Relaxed structures: P4/nmm SnO(001) on I41/a CaWO4(001)

2 cells of SnO(001) on 1 of CaWO4(001), with [1-10] along [100]; the film is strained by −2.8% and −2.8% in the plane and +2.2% along its normal. The learned potential PET-MAD placed the film on the substrate, for up to three pairs of terminations. DFT then relaxed up to 6 Å on each side of the interface, with the rest of the substrate held and the rest of the film rigid, and the same atoms of each slab alone.

The strained slab of P4/nmm SnO(001) alone (20 O and 20 Sn atoms), relaxed in r2SCAN+rVV10:
40
Lattice="5.2217 0 0 0 5.2217 0 0 0 35.84" pbc="T T F"
Sn 3.933 1.298 6.906
Sn 1.322 3.909 6.906
O 0.017 2.603 8.097
O 2.627 2.603 8.097
O 0.016 5.214 8.097
O 2.628 5.213 8.097
Sn 1.322 1.297 9.283
Sn 3.933 3.908 9.283
Sn 3.934 1.293 11.855
Sn 1.323 3.903 11.855
O 0.017 2.597 13.04
O 2.629 2.598 13.04
O 0.018 5.209 13.04
O 2.628 5.208 13.04
Sn 1.324 1.293 14.226
Sn 3.935 3.904 14.226
Sn 3.934 1.293 16.732
Sn 1.323 3.903 16.732
O 0.017 2.597 17.917
O 2.629 2.598 17.918
O 0.018 5.209 17.918
O 2.628 5.208 17.917
Sn 1.324 1.293 19.103
Sn 3.935 3.904 19.103
Sn 3.934 1.293 21.61
Sn 1.323 3.903 21.61
O 0.017 2.597 22.794
O 2.629 2.598 22.795
O 0.018 5.209 22.795
O 2.628 5.208 22.794
Sn 1.324 1.293 23.981
Sn 3.935 3.904 23.981
Sn 3.934 1.301 26.589
Sn 1.323 3.912 26.589
O 0.016 2.606 27.773
O 2.627 2.607 27.774
O 0.017 5.218 27.774
O 2.627 5.217 27.773
Sn 1.324 1.301 28.973
Sn 3.935 3.912 28.973
